Relaxed structures: Pm-3m NiAl(110) on Cmcm ZrSi2(010)

6 cells of NiAl(110) on 5 of ZrSi2(010), with [1-10] along [10-2]; the film is strained by +1.5% and −4.0% in the plane and +1.8% along its normal. The learned potential PET-MAD placed the film on the substrate, for up to three pairs of terminations. DFT then relaxed up to 6 Å on each side of the interface, with the rest of the substrate held and the rest of the film rigid, and the same atoms of each slab alone.

The interface (36 Al, 36 Ni, 40 Si and 20 Zr atoms), relaxed in r2SCAN+rVV10:
132
Lattice="-7.3272 3.682 0 -3.6636 -7.3641 0 0 0 38.4" pbc="T T F"
Si -4.582 -5.525 6.578
Si -8.246 -1.843 6.578
Si -4.582 -1.843 6.578
Si -0.919 -1.843 6.578
Si -4.582 1.839 6.578
Zr -10.078 -3.683 7.167
Zr -6.414 -3.683 7.167
Zr -2.751 -3.683 7.167
Zr -6.414 -0.001 7.167
Zr -2.751 -0.001 7.167
Si -6.412 -5.522 9.281
Si -2.748 -5.522 9.281
Si -8.245 -3.681 9.284
Si -4.581 -3.681 9.284
Si -6.412 -1.84 9.281
Si -2.748 -1.84 9.281
Si -8.245 0.001 9.284
Si -4.581 0.001 9.284
Si -0.918 0.001 9.284
Si -6.412 1.842 9.281
Zr -4.58 -5.523 11.432
Zr -8.243 -1.841 11.432
Zr -4.58 -1.841 11.432
Zr -0.916 -1.841 11.432
Zr -4.58 1.841 11.432
Si -10.075 -3.682 12.227
Si -6.411 -3.682 12.227
Si -2.748 -3.682 12.227
Si -6.411 0 12.227
Si -2.748 0 12.227
Si -8.243 -3.682 13.768
Si -4.58 -3.682 13.768
Si -8.243 0 13.768
Si -4.58 0 13.768
Si -0.916 0 13.768
Zr -6.411 -5.523 14.563
Zr -2.748 -5.523 14.563
Zr -6.411 -1.841 14.563
Zr -2.748 -1.841 14.563
Zr -6.411 1.841 14.563
Si -4.575 -5.528 16.735
Si -10.083 -3.706 16.726
Si -6.399 -3.702 16.706
Si -2.748 -3.682 16.72
Si -8.25 -1.857 16.701
Si -4.572 -1.826 16.7
Si -0.92 -1.837 16.734
Si -6.423 0.019 16.706
Si -2.739 0.024 16.726
Si -4.579 1.841 16.723
Zr -8.277 -3.72 18.834
Si -6.411 -1.842 18.774
Zr -4.544 0.036 18.833
Zr -4.52 -3.662 18.865
Zr -8.302 -0.021 18.865
Zr -0.915 -0.002 18.868
Si -10.031 -1.908 19.62
Si -2.79 -1.776 19.62
Si -6.322 -5.371 19.79
Si -6.498 1.686 19.79
Al -6.411 -1.846 21.448
Al -2.747 -3.685 21.472
Al -4.107 -6.061 21.594
Ni -8.793 -2.11 21.565
Ni -4.029 -1.58 21.565
Al -1.386 -1.312 21.594
Ni -2.764 0.668 21.555
Ni -6.393 3.003 21.56
Al -7.649 -4.318 21.675
Ni -5.255 -3.972 21.671
Ni -7.565 0.282 21.672
Al -5.172 0.628 21.675
Al -5.824 -5.241 23.636
Ni -3.357 -4.903 23.613
Ni -7.008 -3.053 23.615
Al -4.578 -2.778 23.638
Ni -2.137 -2.47 23.613
Al -8.243 -0.913 23.638
Ni -5.813 -0.639 23.615
Ni -0.915 -0.004 23.605
Al -6.997 1.55 23.638
Al -9.451 -3.353 23.655
Al -3.369 -0.337 23.653
Ni -4.579 1.837 23.723
Al -3.968 -6.139 25.681
Al -7.628 -4.289 25.704
Ni -5.189 -3.992 25.709
Al -2.747 -3.686 25.687
Ni -8.854 -2.144 25.676
Al -6.41 -1.845 25.696
Ni -3.966 -1.546 25.675
Al -1.526 -1.234 25.681
Ni -7.632 0.301 25.709
Al -5.193 0.598 25.704
Ni -2.745 0.916 25.692
Ni -6.412 2.758 25.694
Al -5.8 -5.221 27.74
Ni -3.357 -4.914 27.75
Al -9.463 -3.38 27.74
Ni -7.021 -3.073 27.75
Al -4.579 -2.766 27.74
Ni -2.136 -2.459 27.75
Al -8.242 -0.925 27.74
Ni -5.8 -0.618 27.75
Al -3.357 -0.311 27.74
Ni -0.915 -0.004 27.75
Al -7.021 1.53 27.74
Ni -4.578 1.837 27.75
Al -3.967 -6.141 29.804
Al -7.631 -4.301 29.804
Ni -5.188 -3.994 29.754
Al -2.746 -3.687 29.804
Ni -8.852 -2.153 29.754
Al -6.409 -1.846 29.804
Ni -3.967 -1.539 29.754
Al -1.524 -1.232 29.804
Ni -7.63 0.302 29.754
Al -5.188 0.609 29.804
Ni -2.746 0.915 29.754
Ni -6.409 2.756 29.754
Ni -3.356 -4.914 31.768
Ni -7.02 -3.073 31.768
Ni -2.135 -2.459 31.768
Ni -5.798 -0.619 31.768
Ni -0.913 -0.005 31.768
Ni -4.577 1.836 31.768
Al -5.798 -5.219 31.905
Al -9.462 -3.378 31.905
Al -4.577 -2.764 31.905
Al -8.241 -0.923 31.905
Al -3.356 -0.31 31.905
Al -7.019 1.531 31.905

The strained slab of Pm-3m NiAl(110) alone (36 Al and 36 Ni atoms), relaxed in r2SCAN+rVV10:
72
Lattice="-7.3272 3.682 0 -3.6636 -7.3641 0 0 0 24" pbc="T T F"
Al -3.967 -6.144 6.776
Al -7.63 -4.303 6.776
Al -2.746 -3.69 6.776
Al -6.409 -1.849 6.776
Al -1.524 -1.235 6.776
Al -5.188 0.606 6.776
Ni -5.188 -3.997 6.972
Ni -8.852 -2.155 6.972
Ni -3.967 -1.542 6.972
Ni -7.631 0.299 6.972
Ni -2.746 0.913 6.972
Ni -6.409 2.754 6.972
Al -5.798 -5.224 8.925
Ni -3.356 -4.917 8.919
Al -9.462 -3.383 8.925
Ni -7.02 -3.076 8.919
Al -4.577 -2.769 8.925
Ni -2.135 -2.463 8.919
Al -8.241 -0.928 8.925
Ni -5.798 -0.622 8.919
Al -3.356 -0.315 8.925
Ni -0.914 -0.008 8.919
Al -7.019 1.526 8.925
Ni -4.577 1.833 8.919
Al -3.966 -6.145 10.973
Al -7.629 -4.304 10.973
Ni -5.187 -3.997 10.967
Al -2.745 -3.69 10.973
Ni -8.851 -2.156 10.967
Al -6.408 -1.849 10.973
Ni -3.966 -1.543 10.967
Al -1.523 -1.236 10.973
Ni -7.629 0.298 10.967
Al -5.187 0.605 10.973
Ni -2.745 0.912 10.967
Ni -6.408 2.753 10.967
Al -5.798 -5.224 13.019
Ni -3.355 -4.918 13.029
Al -9.461 -3.384 13.019
Ni -7.019 -3.077 13.029
Al -4.577 -2.77 13.019
Ni -2.134 -2.463 13.029
Al -8.24 -0.929 13.019
Ni -5.798 -0.622 13.029
Al -3.355 -0.315 13.019
Ni -0.913 -0.008 13.029
Al -7.019 1.526 13.019
Ni -4.576 1.833 13.029
Ni -5.186 -3.998 15.034
Ni -8.85 -2.157 15.034
Ni -3.965 -1.543 15.034
Ni -7.628 0.298 15.034
Ni -2.744 0.911 15.034
Ni -6.407 2.752 15.034
Al -3.965 -6.146 15.083
Al -7.629 -4.305 15.083
Al -2.744 -3.691 15.083
Al -6.407 -1.85 15.083
Al -1.523 -1.236 15.083
Al -5.186 0.605 15.083
Ni -3.354 -4.918 17.047
Ni -7.018 -3.077 17.047
Ni -2.133 -2.463 17.047
Ni -5.796 -0.623 17.047
Ni -0.911 -0.009 17.047
Ni -4.575 1.832 17.047
Al -5.796 -5.223 17.184
Al -9.46 -3.382 17.184
Al -4.575 -2.768 17.184
Al -8.239 -0.927 17.184
Al -3.354 -0.314 17.184
Al -7.017 1.527 17.184

The interface (36 Al, 36 Ni, 40 Si and 20 Zr atoms), relaxed in r2SCAN+rVV10:
132
Lattice="-7.3272 3.682 0 -3.6636 -7.3641 0 0 0 38.4" pbc="T T F"
Zr -8.247 -3.683 6.751
Zr -4.583 -3.683 6.751
Zr -8.247 -0.001 6.751
Zr -4.583 -0.001 6.751
Zr -0.92 -0.001 6.751
Si -6.413 -5.526 7.088
Si -2.75 -5.526 7.088
Si -6.413 -1.844 7.088
Si -2.75 -1.844 7.088
Si -6.413 1.838 7.088
Si -4.581 -5.524 8.775
Si -8.244 -1.842 8.775
Si -4.581 -1.842 8.775
Si -0.917 -1.842 8.775
Si -4.581 1.84 8.775
Zr -10.076 -3.684 9.683
Zr -6.413 -3.684 9.683
Zr -2.749 -3.684 9.683
Zr -6.413 -0.002 9.683
Zr -2.749 -0.002 9.683
Si -6.411 -5.523 11.794
Si -2.748 -5.523 11.794
Si -8.243 -3.682 11.796
Si -4.58 -3.682 11.796
Si -6.411 -1.841 11.794
Si -2.748 -1.841 11.794
Si -8.243 0 11.796
Si -4.58 0 11.796
Si -0.916 0 11.796
Si -6.411 1.841 11.794
Zr -4.58 -5.523 13.933
Zr -8.243 -1.841 13.933
Zr -4.58 -1.841 13.933
Zr -0.916 -1.841 13.933
Zr -4.58 1.841 13.933
Si -10.075 -3.682 14.728
Si -6.411 -3.682 14.728
Si -2.748 -3.682 14.728
Si -6.411 0 14.728
Si -2.748 0 14.728
Si -8.229 -3.682 16.261
Si -4.578 -3.681 16.279
Si -8.256 0.001 16.262
Si -4.582 0.01 16.255
Si -0.912 -0.009 16.255
Zr -6.41 1.841 17.045
Zr -6.405 -5.545 17.074
Zr -10.068 -1.875 17.085
Zr -6.415 -1.807 17.083
Zr -2.752 -1.816 17.073
Si -6.359 -3.664 19.055
Si -2.792 -3.696 19.055
Si -4.655 -5.565 19.236
Si -10.167 -3.697 19.195
Si -4.499 -1.797 19.234
Si -6.318 0.014 19.196
Si -8.194 1.647 19.2
Si -4.624 2.032 19.198
Si -8.241 -1.84 19.268
Si -2.755 0.011 19.423
Ni -4.573 -3.679 20.625
Ni -9.386 -4.301 21.279
Ni -7.081 0.624 21.286
Ni -5.712 -6.168 21.385
Al -2.151 -3.392 21.449
Ni -3.427 -1.189 21.383
Al -0.888 -0.901 21.421
Al -4.588 0.909 21.426
Al -3.295 -5.839 21.469
Al -6.99 -3.965 21.452
Ni -8.234 -1.837 21.541
Al -5.844 -1.518 21.47
Ni -3.998 -7.04 23.443
Ni -7.594 -5.22 23.403
Al -5.165 -4.878 23.397
Al -3.972 -2.479 23.397
Ni -1.544 -2.137 23.399
Ni -5.141 -0.317 23.445
Al -2.737 0.003 23.447
Al -6.401 1.845 23.407
Ni -2.691 -4.635 23.49
Al -8.857 -3.107 23.472
Ni -6.447 -2.723 23.49
Al -7.608 -0.569 23.473
Ni -5.781 -6.143 25.499
Al -3.351 -5.832 25.516
Ni -9.464 -4.293 25.497
Al -7.01 -3.996 25.504
Ni -4.565 -3.681 25.454
Al -2.121 -3.363 25.504
Ni -8.23 -1.839 25.506
Al -5.781 -1.529 25.516
Ni -3.35 -1.217 25.498
Al -0.9 -0.93 25.492
Ni -6.993 0.614 25.498
Al -4.567 0.934 25.493
Ni -3.955 -7.055 27.561
Ni -7.619 -5.214 27.561
Al -5.176 -4.907 27.551
Ni -2.734 -4.6 27.561
Al -8.84 -3.066 27.551
Ni -6.398 -2.759 27.561
Al -3.955 -2.453 27.551
Ni -1.513 -2.146 27.561
Al -7.619 -0.612 27.551
Ni -5.176 -0.305 27.561
Al -2.734 0.002 27.551
Al -6.398 1.843 27.551
Ni -5.786 -6.136 29.565
Al -3.344 -5.828 29.614
Ni -9.45 -4.295 29.565
Al -7.007 -3.987 29.614
Ni -4.565 -3.681 29.565
Al -2.123 -3.373 29.614
Ni -8.228 -1.84 29.565
Al -5.786 -1.532 29.614
Ni -3.344 -1.226 29.565
Al -0.901 -0.919 29.614
Ni -7.007 0.615 29.565
Al -4.565 0.922 29.614
Ni -3.954 -7.056 31.578
Ni -7.618 -5.215 31.578
Ni -2.733 -4.601 31.578
Ni -6.396 -2.76 31.578
Ni -1.511 -2.146 31.578
Ni -5.175 -0.305 31.578
Al -5.175 -4.906 31.715
Al -8.839 -3.065 31.715
Al -3.954 -2.451 31.715
Al -7.617 -0.61 31.715
Al -2.733 0.004 31.715
Al -6.396 1.845 31.715

The interface (36 Al, 36 Ni, 40 Si and 20 Zr atoms), relaxed in r2SCAN+rVV10:
132
Lattice="-7.3272 3.682 0 -3.6636 -7.3641 0 0 0 38.4" pbc="T T F"
Si -6.416 -5.528 6.574
Si -2.752 -5.528 6.574
Si -8.241 -3.681 6.575
Si -4.578 -3.681 6.575
Si -6.416 -1.846 6.574
Si -2.752 -1.846 6.574
Si -8.241 0.001 6.575
Si -4.578 0.001 6.575
Si -0.914 0.001 6.575
Si -6.416 1.836 6.574
Zr -4.581 -5.526 8.748
Zr -8.245 -1.844 8.748
Zr -4.581 -1.844 8.748
Zr -0.917 -1.844 8.748
Zr -4.581 1.838 8.748
Si -10.076 -3.684 9.49
Si -6.413 -3.684 9.49
Si -2.749 -3.684 9.49
Si -6.413 -0.002 9.49
Si -2.749 -0.002 9.49
Si -8.243 -3.682 11.049
Si -4.58 -3.682 11.049
Si -8.243 0 11.049
Si -4.58 0 11.049
Si -0.916 0 11.049
Zr -6.411 -5.523 11.844
Zr -2.748 -5.523 11.844
Zr -6.411 -1.841 11.844
Zr -2.748 -1.841 11.844
Zr -6.411 1.841 11.844
Si -4.58 -5.523 13.982
Si -10.075 -3.682 13.98
Si -6.411 -3.682 13.98
Si -2.748 -3.682 13.98
Si -8.243 -1.841 13.982
Si -4.58 -1.841 13.982
Si -0.916 -1.841 13.982
Si -6.411 0 13.98
Si -2.748 0 13.98
Si -4.58 1.841 13.982
Zr -8.243 -3.672 16.111
Zr -4.58 -3.69 16.112
Zr -8.247 0.003 16.113
Zr -4.58 0.001 16.103
Zr -0.914 0 16.113
Si -6.404 -5.539 16.932
Si -6.419 -1.821 16.932
Si -6.411 1.86 16.949
Si -2.748 -5.522 16.958
Si -2.751 -1.856 16.951
Si -4.603 -5.561 18.52
Si -8.22 -1.799 18.518
Si -4.614 -1.819 18.497
Si -0.917 -1.837 18.529
Si -4.548 1.823 18.493
Zr -6.413 -3.681 19.111
Zr -6.424 0.064 19.146
Zr -2.814 -3.713 19.168
Zr -10.007 -3.647 19.173
Zr -2.739 -0.058 19.153
Ni -5.054 -5.624 20.809
Ni -7.762 -1.712 20.806
Al -5.242 -1.242 21.455
Al -3.907 1.288 21.451
Al -2.743 -5.503 21.605
Ni -8.846 -4.005 21.649
Ni -3.965 -3.316 21.643
Ni -2.778 -0.963 21.643
Al -0.388 -0.546 21.587
Al -8.761 0.59 21.574
Ni -6.37 1.012 21.635
Al -6.406 -3.66 21.811
Al -4.581 -4.629 23.572
Al -8.232 -2.688 23.572
Ni -0.913 -1.82 23.622
Al -7.016 -0.311 23.551
Ni -4.575 0.024 23.557
Al -2.133 0.36 23.555
Ni -7.081 -4.887 23.716
Ni -2.16 -4.266 23.688
Ni -10.653 -3.051 23.69
Ni -5.732 -2.43 23.715
Al -3.347 -2.13 23.655
Al -5.804 2.174 23.655
Ni -5.2 -5.807 25.641
Ni -7.614 -1.509 25.64
Al -2.743 -5.499 25.707
Ni -8.842 -3.961 25.677
Al -6.407 -3.658 25.709
Ni -3.973 -3.355 25.678
Al -1.518 -3.045 25.695
Al -5.179 -1.187 25.698
Ni -2.732 -0.899 25.666
Al -0.306 -0.59 25.695
Ni -6.419 0.947 25.666
Al -3.972 1.234 25.698
Ni -3.354 -6.727 27.745
Ni -7.018 -4.886 27.745
Al -4.575 -4.579 27.735
Ni -2.133 -4.272 27.745
Al -8.239 -2.738 27.735
Ni -5.796 -2.431 27.745
Al -3.354 -2.124 27.735
Ni -0.911 -1.817 27.745
Al -7.018 -0.283 27.735
Ni -4.575 0.024 27.745
Al -2.133 0.331 27.735
Al -5.796 2.172 27.735
Ni -5.185 -5.807 29.75
Ni -8.848 -3.966 29.75
Ni -3.963 -3.352 29.75
Ni -7.627 -1.511 29.75
Ni -2.742 -0.898 29.75
Ni -6.406 0.943 29.75
Al -2.742 -5.5 29.799
Al -6.406 -3.659 29.799
Al -1.521 -3.045 29.799
Al -5.185 -1.204 29.799
Al -0.3 -0.59 29.799
Al -3.964 1.251 29.799
Ni -3.353 -6.727 31.763
Ni -7.016 -4.886 31.763
Ni -2.131 -4.272 31.763
Ni -5.795 -2.432 31.763
Ni -0.91 -1.818 31.763
Ni -4.574 0.023 31.763
Al -4.574 -4.577 31.9
Al -8.237 -2.736 31.9
Al -3.353 -2.123 31.9
Al -7.016 -0.282 31.9
Al -2.131 0.332 31.9
Al -5.795 2.173 31.9
